Relaxed structures: I41/a SrZnF4(101) on R-3c Al2O3(01-12)

2 cells of SrZnF4(101) on 3 of Al2O3(01-12), with [1-1-1] along [20-2-1]; the film is strained by +4.5% and +0.7% in the plane and −2.6% along its normal. The learned potential PET-MAD placed the film on the substrate, for up to three pairs of terminations. DFT then relaxed up to 6 Å on each side of the interface, with the rest of the substrate held and the rest of the film rigid, and the same atoms of each slab alone.

The strained slab of I41/a SrZnF4(101) alone (64 F, 16 Sr and 16 Zn atoms), relaxed in r2SCAN+rVV10:
96
Lattice="4.7491 5.1145 0 -9.4981 5.1145 0 0 0 32" pbc="T T F"
F -1.258 4.376 6.827
F -3.633 9.491 6.827
Zn -2.13 2.901 7.612
F -5.368 6.201 7.586
F 1.756 6.201 7.586
Zn -4.505 8.015 7.612
F -4.025 3.369 7.752
F 3.099 3.369 7.752
Sr -7.763 6.374 8.157
Sr -0.639 6.374 8.157
F -0.638 1.86 8.388
F -3.012 6.974 8.388
F -1.774 4.305 9.398
Sr -4.292 5.012 9.441
Sr 2.831 5.012 9.441
F -4.149 9.419 9.398
F 1.205 3.165 9.823
F -1.17 8.28 9.823
F -6.471 5.986 10.22
F 0.653 5.986 10.22
Zn -0.542 3.326 10.561
Zn -2.917 8.441 10.561
F -1.243 1.601 11.077
F -3.617 6.716 11.077
F -3.593 3.661 11.42
F -5.968 8.775 11.42
Zn -6.463 6.986 11.89
Zn 0.66 6.986 11.89
F -7.857 4.272 12.226
F -0.734 4.272 12.226
F 1.262 2.026 12.624
F -1.112 7.141 12.624
Sr -0.486 0.285 13.019
Sr -2.861 5.399 13.019
F -5.409 5.85 13.037
F 1.715 5.85 13.037
F -3.852 3.442 14.163
Sr -6.402 3.898 14.185
Sr 0.721 3.898 14.185
F -6.226 8.557 14.163
F -1.03 2.159 14.577
F -3.405 7.274 14.577
F -8.532 5.028 14.98
F -1.409 5.028 14.98
Zn -2.781 2.365 15.348
Zn -5.156 7.479 15.348
F -5.731 5.693 15.791
F 1.393 5.693 15.791
F 1.444 2.681 16.195
F -0.931 7.796 16.195
Zn -8.626 6.009 16.642
Zn -1.502 6.009 16.642
F -2.881 3.347 17.008
F -5.255 8.462 17.008
F -0.884 1.102 17.407
F -3.259 6.216 17.407
Sr -5.008 4.475 17.802
Sr 2.116 4.475 17.802
F -7.556 4.925 17.82
F -0.432 4.925 17.82
F 1.125 2.517 18.945
F -1.25 7.632 18.945
Sr -1.425 2.973 18.968
Sr -3.8 8.088 18.968
F -5.551 6.349 19.359
F 1.572 6.349 19.359
F -3.556 4.103 19.762
F 3.568 4.103 19.762
Zn -7.303 6.555 20.13
Zn -0.179 6.555 20.13
F -7.815 4.747 20.552
F -0.692 4.747 20.552
F -0.692 1.691 20.931
F -3.067 6.806 20.931
Zn -3.768 5.073 21.424
Zn 3.356 5.073 21.424
F 2.174 2.449 21.784
F -0.2 7.564 21.784
F -5.51 5.264 22.155
F 1.614 5.264 22.155
Sr -0.019 3.412 22.56
F -2.527 4.13 22.602
Sr -2.394 8.526 22.56
F -4.901 9.245 22.602
F -1.297 1.458 23.629
F -3.671 6.572 23.629
Sr -3.663 2.06 23.853
Sr -6.038 7.174 23.853
F -7.4 5.065 24.238
F -0.277 5.065 24.238
Zn 0.195 0.409 24.394
F 1.063 2.235 24.422
Zn -2.179 5.523 24.394
F -1.311 7.35 24.422
F -3.058 4.048 25.181
F -5.432 9.163 25.181
